Relaxed structures from a DFT study of SiH3N(CH3)2 adsorbed on Ni/Si-terminated NiSi(111) precovered with 2.6 Si per nm²

They can include metastable forms and reference structures, such as a clean host or a free molecule. Learned potentials proposed many of the starting structures, and made any amorphous part.

A slab (C2H9NNi42Si52), relaxed in rev-vdW-DF2 with the first 51 atoms held:
106
Lattice="12.2077 0 0 -3.6401 9.4845 0 0 0 25" pbc="T T F"
Si 10.925 0.632 6
Si 5.643 3.794 6
Si 0.36 6.955 6
Ni 10.224 2.833 6.214
Ni 4.942 5.995 6.214
Ni -0.341 9.156 6.214
Si 5.426 0.475 6.349
Si 0.144 3.637 6.349
Si 7.069 6.798 6.349
Si 1.746 1.488 6.425
Si 8.671 4.65 6.425
Si 3.389 7.811 6.425
Ni 3.874 2.291 6.56
Ni -1.409 5.453 6.56
Ni 5.516 8.614 6.56
Si 8.455 1.331 6.774
Si 3.172 4.492 6.774
Si -2.11 7.654 6.774
Ni 6.365 2.25 7.511
Ni 1.083 5.412 7.511
Ni 8.008 8.573 7.511
Ni -0.119 1.743 7.78
Ni 6.806 4.905 7.78
Ni 1.523 8.066 7.78
Si 9.998 2.662 8.517
Si 4.716 5.824 8.517
Si -0.567 8.985 8.517
Ni 2.372 1.702 8.731
Ni 9.297 4.863 8.731
Ni 4.015 8.025 8.731
Si 6.102 0.357 8.942
Si 4.499 2.505 8.866
Si 0.82 3.518 8.942
Si -0.783 5.667 8.866
Si 7.745 6.68 8.942
Si 6.142 8.828 8.866
Ni 8.229 1.16 9.077
Ni 2.947 4.321 9.077
Ni -2.336 7.483 9.077
Si 0.603 0.2 9.291
Si 7.528 3.361 9.291
Si 2.246 6.522 9.291
Ni 10.721 1.119 10.028
Ni 5.438 4.28 10.028
Ni 0.156 7.441 10.028
Ni 4.236 0.612 10.296
Ni -1.046 3.773 10.296
Ni 5.879 6.934 10.296
Si 2.147 1.531 11.033
Si 9.072 4.692 11.033
Si 3.789 7.854 11.033
Ni 6.734 0.566 11.229
Ni 1.446 3.729 11.242
Ni 8.384 6.883 11.23
Si 8.859 1.343 11.41
Si 5.187 2.38 11.45
Si 3.58 4.498 11.422
Si -1.697 7.677 11.423
Si 6.824 8.702 11.442
Si -0.109 5.54 11.459
Ni 0.383 0.018 11.604
Ni 7.308 3.196 11.63
Ni 2.024 6.342 11.607
Si -0.3 2.229 11.795
Si 6.612 5.397 11.798
Si 1.335 8.552 11.796
Ni 9.805 3.12 12.492
Ni 4.502 6.29 12.512
Ni -0.775 9.468 12.534
Ni 3.321 2.556 12.822
Ni 4.955 8.889 12.815
Ni -1.966 5.733 12.864
Si 8.158 6.696 13.534
Si 6.54 0.335 13.56
Si 1.263 3.511 13.578
Ni 5.717 2.472 13.738
Ni 0.438 5.632 13.733
Ni 7.355 8.808 13.732
Si 9.597 1.202 14.009
Ni -0.446 1.825 14.002
Si 7.884 2.892 14.005
Si 4.31 4.362 14.015
Ni 6.499 4.984 14.016
Si 2.609 6.125 13.99
Si -0.962 7.543 13.99
Ni 1.204 8.152 14.002
Si -2.683 9.29 13.985
Si 4.173 0.871 14.338
Si -1.136 4.018 14.336
Si 5.786 7.194 14.289
Si 8.897 4.837 14.831
Si 2.004 1.724 14.959
Si 3.64 8.055 14.985
H -2.35 7.121 16.668
N 8.841 5.252 16.837
H -1.284 5.69 16.79
H 7.2 7.367 16.848
H 9.953 3.464 17.137
H 6.178 5.092 17.128
C -2.213 6.148 17.162
H 8.182 3.271 17.278
Si 7.293 6.015 17.448
C 9.03 3.93 17.514
H -2.141 6.289 18.252
H 9.102 4.075 18.603
H 7.516 6.105 18.924

A slab (C2H9NNi42Si52), relaxed in rev-vdW-DF2 with the first 51 atoms held:
106
Lattice="12.2077 0 0 -3.6401 9.4845 0 0 0 25" pbc="T T F"
Si 10.925 0.632 6
Si 5.643 3.794 6
Si 0.36 6.955 6
Ni 10.224 2.833 6.214
Ni 4.942 5.995 6.214
Ni -0.341 9.156 6.214
Si 5.426 0.475 6.349
Si 0.144 3.637 6.349
Si 7.069 6.798 6.349
Si 1.746 1.488 6.425
Si 8.671 4.65 6.425
Si 3.389 7.811 6.425
Ni 3.874 2.291 6.56
Ni -1.409 5.453 6.56
Ni 5.516 8.614 6.56
Si 8.455 1.331 6.774
Si 3.172 4.492 6.774
Si -2.11 7.654 6.774
Ni 6.365 2.25 7.511
Ni 1.083 5.412 7.511
Ni 8.008 8.573 7.511
Ni -0.119 1.743 7.78
Ni 6.806 4.905 7.78
Ni 1.523 8.066 7.78
Si 9.998 2.662 8.517
Si 4.716 5.824 8.517
Si -0.567 8.985 8.517
Ni 2.372 1.702 8.731
Ni 9.297 4.863 8.731
Ni 4.015 8.025 8.731
Si 6.102 0.357 8.942
Si 4.499 2.505 8.866
Si 0.82 3.518 8.942
Si -0.783 5.667 8.866
Si 7.745 6.68 8.942
Si 6.142 8.828 8.866
Ni 8.229 1.16 9.077
Ni 2.947 4.321 9.077
Ni -2.336 7.483 9.077
Si 0.603 0.2 9.291
Si 7.528 3.361 9.291
Si 2.246 6.522 9.291
Ni 10.721 1.119 10.028
Ni 5.438 4.28 10.028
Ni 0.156 7.441 10.028
Ni 4.236 0.612 10.296
Ni -1.046 3.773 10.296
Ni 5.879 6.934 10.296
Si 2.147 1.531 11.033
Si 9.072 4.692 11.033
Si 3.789 7.854 11.033
Ni 6.731 0.569 11.244
Ni 1.462 3.72 11.213
Ni 8.376 6.889 11.228
Si 8.867 1.346 11.427
Si 3.586 4.515 11.427
Si -0.103 5.539 11.447
Si -1.707 7.663 11.411
Si 6.829 8.705 11.45
Si 5.171 2.379 11.461
Ni 0.385 0.035 11.631
Ni 7.307 3.18 11.607
Ni 2.024 6.341 11.602
Si -0.318 2.235 11.791
Si 6.616 5.39 11.794
Si 1.345 8.554 11.792
Ni 9.784 3.14 12.533
Ni 4.508 6.304 12.533
Ni -0.761 9.442 12.49
Ni -1.97 5.729 12.822
Ni 4.964 8.882 12.823
Ni 3.311 2.576 12.876
Si 1.22 3.536 13.501
Si 6.548 0.351 13.58
Si 8.178 6.664 13.554
Ni 5.72 2.472 13.729
Ni 0.429 5.649 13.738
Ni 7.36 8.8 13.739
Si 9.594 1.203 14.019
Ni -0.428 1.834 14.003
Si 7.886 2.958 13.992
Si 4.316 4.382 14.015
Ni 6.483 4.993 14.001
Si 2.6 6.135 13.978
Si -0.968 7.526 14.011
Ni 1.198 8.146 13.997
Si -2.678 9.217 14.013
Si 4.149 0.853 14.325
Si -1.129 4.04 14.332
Si 5.811 7.199 14.336
Si 1.982 1.681 14.815
Si 8.914 4.892 14.966
Si 3.643 8.052 14.966
H 0.933 4.084 16.524
H 2.72 4.109 16.551
H -0.276 1.99 16.811
N 1.843 2.175 16.775
C 1.825 3.654 17
H 4.528 2.132 17.132
H 0.605 0.481 17.172
C 0.595 1.568 17.336
H -0.361 9.459 17.415
Si 3.306 1.443 17.613
H 1.801 3.868 18.081
H 0.528 1.787 18.413
H 3.042 1.783 19.046

A slab (C2H9NNi42Si52), relaxed in rev-vdW-DF2 with the first 51 atoms held:
106
Lattice="12.2077 0 0 -3.6401 9.4845 0 0 0 25" pbc="T T F"
Si 10.925 0.632 6
Si 5.643 3.794 6
Si 0.36 6.955 6
Ni 10.224 2.833 6.214
Ni 4.942 5.995 6.214
Ni -0.341 9.156 6.214
Si 5.426 0.475 6.349
Si 0.144 3.637 6.349
Si 7.069 6.798 6.349
Si 1.746 1.488 6.425
Si 8.671 4.65 6.425
Si 3.389 7.811 6.425
Ni 3.874 2.291 6.56
Ni -1.409 5.453 6.56
Ni 5.516 8.614 6.56
Si 8.455 1.331 6.774
Si 3.172 4.492 6.774
Si -2.11 7.654 6.774
Ni 6.365 2.25 7.511
Ni 1.083 5.412 7.511
Ni 8.008 8.573 7.511
Ni -0.119 1.743 7.78
Ni 6.806 4.905 7.78
Ni 1.523 8.066 7.78
Si 9.998 2.662 8.517
Si 4.716 5.824 8.517
Si -0.567 8.985 8.517
Ni 2.372 1.702 8.731
Ni 9.297 4.863 8.731
Ni 4.015 8.025 8.731
Si 6.102 0.357 8.942
Si 4.499 2.505 8.866
Si 0.82 3.518 8.942
Si -0.783 5.667 8.866
Si 7.745 6.68 8.942
Si 6.142 8.828 8.866
Ni 8.229 1.16 9.077
Ni 2.947 4.321 9.077
Ni -2.336 7.483 9.077
Si 0.603 0.2 9.291
Si 7.528 3.361 9.291
Si 2.246 6.522 9.291
Ni 10.721 1.119 10.028
Ni 5.438 4.28 10.028
Ni 0.156 7.441 10.028
Ni 4.236 0.612 10.296
Ni -1.046 3.773 10.296
Ni 5.879 6.934 10.296
Si 2.147 1.531 11.033
Si 9.072 4.692 11.033
Si 3.789 7.854 11.033
Ni 6.732 0.569 11.244
Ni 1.462 3.72 11.214
Ni 8.376 6.889 11.228
Si 8.867 1.346 11.427
Si 3.586 4.514 11.426
Si -0.103 5.539 11.447
Si -1.706 7.663 11.411
Si 6.829 8.705 11.45
Si 5.171 2.379 11.461
Ni 0.385 0.035 11.631
Ni 7.308 3.18 11.607
Ni 2.024 6.341 11.602
Si -0.317 2.235 11.791
Si 6.616 5.39 11.794
Si 1.345 8.554 11.792
Ni 9.784 3.14 12.534
Ni 4.508 6.304 12.532
Ni -0.761 9.442 12.49
Ni -1.97 5.728 12.822
Ni 4.964 8.882 12.823
Ni 3.311 2.575 12.876
Si 1.221 3.534 13.502
Si 6.548 0.35 13.58
Si 8.178 6.663 13.554
Ni 5.719 2.472 13.729
Ni 0.43 5.648 13.738
Ni 7.36 8.799 13.739
Si 9.594 1.203 14.018
Ni -0.428 1.834 14.001
Si 7.886 2.957 13.992
Si 4.316 4.381 14.013
Ni 6.483 4.993 14.001
Si 2.601 6.135 13.978
Si -0.967 7.525 14.011
Ni 1.199 8.146 13.997
Si -2.678 9.215 14.012
Si 4.15 0.853 14.326
Si -1.128 4.04 14.332
Si 5.811 7.198 14.336
Si 1.981 1.678 14.815
Si 8.915 4.892 14.965
Si 3.643 8.052 14.967
H 1.001 4.106 16.522
H 2.788 4.065 16.565
H -0.286 2.055 16.797
N 1.838 2.164 16.776
C 1.873 3.642 17.005
H 0.537 0.515 17.161
H 4.516 2.037 17.173
C 0.566 1.601 17.327
H -0.44 9.397 17.391
Si 3.268 1.375 17.62
H 1.847 3.854 18.086
H 0.499 1.821 18.404
H 2.992 1.695 19.056

A slab (C2H9NNi42Si52), relaxed in rev-vdW-DF2 with the first 51 atoms held:
106
Lattice="12.2077 0 0 -3.6401 9.4845 0 0 0 25" pbc="T T F"
Si 10.925 0.632 6
Si 5.643 3.794 6
Si 0.36 6.955 6
Ni 10.224 2.833 6.214
Ni 4.942 5.995 6.214
Ni -0.341 9.156 6.214
Si 5.426 0.475 6.349
Si 0.144 3.637 6.349
Si 7.069 6.798 6.349
Si 1.746 1.488 6.425
Si 8.671 4.65 6.425
Si 3.389 7.811 6.425
Ni 3.874 2.291 6.56
Ni -1.409 5.453 6.56
Ni 5.516 8.614 6.56
Si 8.455 1.331 6.774
Si 3.172 4.492 6.774
Si -2.11 7.654 6.774
Ni 6.365 2.25 7.511
Ni 1.083 5.412 7.511
Ni 8.008 8.573 7.511
Ni -0.119 1.743 7.78
Ni 6.806 4.905 7.78
Ni 1.523 8.066 7.78
Si 9.998 2.662 8.517
Si 4.716 5.824 8.517
Si -0.567 8.985 8.517
Ni 2.372 1.702 8.731
Ni 9.297 4.863 8.731
Ni 4.015 8.025 8.731
Si 6.102 0.357 8.942
Si 4.499 2.505 8.866
Si 0.82 3.518 8.942
Si -0.783 5.667 8.866
Si 7.745 6.68 8.942
Si 6.142 8.828 8.866
Ni 8.229 1.16 9.077
Ni 2.947 4.321 9.077
Ni -2.336 7.483 9.077
Si 0.603 0.2 9.291
Si 7.528 3.361 9.291
Si 2.246 6.522 9.291
Ni 10.721 1.119 10.028
Ni 5.438 4.28 10.028
Ni 0.156 7.441 10.028
Ni 4.236 0.612 10.296
Ni -1.046 3.773 10.296
Ni 5.879 6.934 10.296
Si 2.147 1.531 11.033
Si 9.072 4.692 11.033
Si 3.789 7.854 11.033
Ni 6.744 0.559 11.222
Ni 1.451 3.728 11.229
Ni 8.373 6.891 11.241
Si 8.869 1.355 11.426
Si 5.181 2.379 11.446
Si 3.576 4.504 11.41
Si -0.095 5.542 11.449
Si -1.701 7.661 11.424
Si 6.816 8.701 11.462
Ni 0.382 0.019 11.607
Ni 7.307 3.179 11.606
Ni 2.027 6.359 11.631
Si -0.309 2.229 11.795
Si 6.627 5.392 11.793
Si 1.328 8.558 11.791
Ni 9.789 3.147 12.537
Ni 4.522 6.281 12.491
Ni -0.78 9.453 12.515
Ni 3.312 2.567 12.817
Ni -1.958 5.719 12.823
Ni 4.959 8.895 12.874
Si 6.508 0.375 13.515
Si 1.258 3.5 13.559
Si 8.194 6.672 13.576
Ni 5.711 2.484 13.742
Ni 0.437 5.636 13.738
Ni 7.367 8.792 13.732
Si 9.605 1.22 13.998
Ni -0.436 1.829 14.002
Si 7.882 2.962 13.991
Si 4.315 4.365 14.006
Ni 6.483 4.98 13.997
Si 2.606 6.06 14.01
Si -0.967 7.526 14.023
Ni 1.222 8.146 14.004
Si -2.672 9.285 13.99
Si 4.14 0.872 14.298
Si -1.106 4.034 14.338
Si 5.8 7.168 14.333
Si 3.637 8.012 14.816
Si 1.992 1.734 14.983
Si 8.933 4.884 14.955
H 6.206 0.89 16.64
H 8.61 0.632 16.689
N 3.577 8.511 16.798
H 5.71 8.505 16.903
H 1.495 8.963 16.852
H 2.061 6.346 17.221
C 4.869 9.147 17.201
C 2.447 9.414 17.165
H 4.534 6.039 17.286
Si 3.375 6.893 17.639
H 6.085 0.104 18.253
H 4.882 9.306 18.291
H 3.379 7.25 19.089

A slab (C2H9NNi42Si52), relaxed in rev-vdW-DF2 with the first 51 atoms held:
106
Lattice="12.2077 0 0 -3.6401 9.4845 0 0 0 25" pbc="T T F"
Si 10.925 0.632 6
Si 5.643 3.794 6
Si 0.36 6.955 6
Ni 10.224 2.833 6.214
Ni 4.942 5.995 6.214
Ni -0.341 9.156 6.214
Si 5.426 0.475 6.349
Si 0.144 3.637 6.349
Si 7.069 6.798 6.349
Si 1.746 1.488 6.425
Si 8.671 4.65 6.425
Si 3.389 7.811 6.425
Ni 3.874 2.291 6.56
Ni -1.409 5.453 6.56
Ni 5.516 8.614 6.56
Si 8.455 1.331 6.774
Si 3.172 4.492 6.774
Si -2.11 7.654 6.774
Ni 6.365 2.25 7.511
Ni 1.083 5.412 7.511
Ni 8.008 8.573 7.511
Ni -0.119 1.743 7.78
Ni 6.806 4.905 7.78
Ni 1.523 8.066 7.78
Si 9.998 2.662 8.517
Si 4.716 5.824 8.517
Si -0.567 8.985 8.517
Ni 2.372 1.702 8.731
Ni 9.297 4.863 8.731
Ni 4.015 8.025 8.731
Si 6.102 0.357 8.942
Si 4.499 2.505 8.866
Si 0.82 3.518 8.942
Si -0.783 5.667 8.866
Si 7.745 6.68 8.942
Si 6.142 8.828 8.866
Ni 8.229 1.16 9.077
Ni 2.947 4.321 9.077
Ni -2.336 7.483 9.077
Si 0.603 0.2 9.291
Si 7.528 3.361 9.291
Si 2.246 6.522 9.291
Ni 10.721 1.119 10.028
Ni 5.438 4.28 10.028
Ni 0.156 7.441 10.028
Ni 4.236 0.612 10.296
Ni -1.046 3.773 10.296
Ni 5.879 6.934 10.296
Si 2.147 1.531 11.033
Si 9.072 4.692 11.033
Si 3.789 7.854 11.033
Ni 6.732 0.569 11.244
Ni 1.462 3.72 11.214
Ni 8.376 6.89 11.228
Si 8.867 1.347 11.427
Si 3.586 4.515 11.426
Si -0.103 5.539 11.447
Si -1.706 7.663 11.411
Si 6.829 8.705 11.45
Si 5.171 2.379 11.462
Ni 0.385 0.035 11.631
Ni 7.308 3.18 11.607
Ni 2.024 6.341 11.602
Si -0.318 2.235 11.791
Si 6.617 5.39 11.794
Si 1.345 8.554 11.792
Ni 9.785 3.141 12.534
Ni 4.509 6.304 12.532
Ni -0.761 9.442 12.49
Ni -1.97 5.729 12.822
Ni 4.964 8.882 12.823
Ni 3.311 2.576 12.876
Si 1.221 3.536 13.502
Si 6.548 0.351 13.58
Si 8.178 6.664 13.554
Ni 5.719 2.472 13.729
Ni 0.43 5.649 13.738
Ni 7.36 8.8 13.74
Si 9.594 1.203 14.018
Ni -0.428 1.835 14.002
Si 7.886 2.958 13.992
Si 4.316 4.382 14.012
Ni 6.483 4.994 14.001
Si 2.602 6.136 13.978
Si -0.968 7.526 14.011
Ni 1.199 8.146 13.997
Si -2.678 9.217 14.014
Si 4.15 0.853 14.325
Si -1.128 4.041 14.332
Si 5.811 7.199 14.336
Si 1.982 1.681 14.816
Si 8.915 4.892 14.965
Si 3.643 8.053 14.968
H 1.003 4.115 16.517
H 2.789 4.077 16.558
H -0.281 2.061 16.801
N 1.844 2.175 16.776
C 1.876 3.653 17.001
H 0.547 0.525 17.169
H 4.523 2.054 17.165
C 0.574 1.612 17.33
H -0.428 9.413 17.398
Si 3.277 1.392 17.619
H 1.851 3.868 18.081
H 0.508 1.835 18.407
H 3.005 1.72 19.053
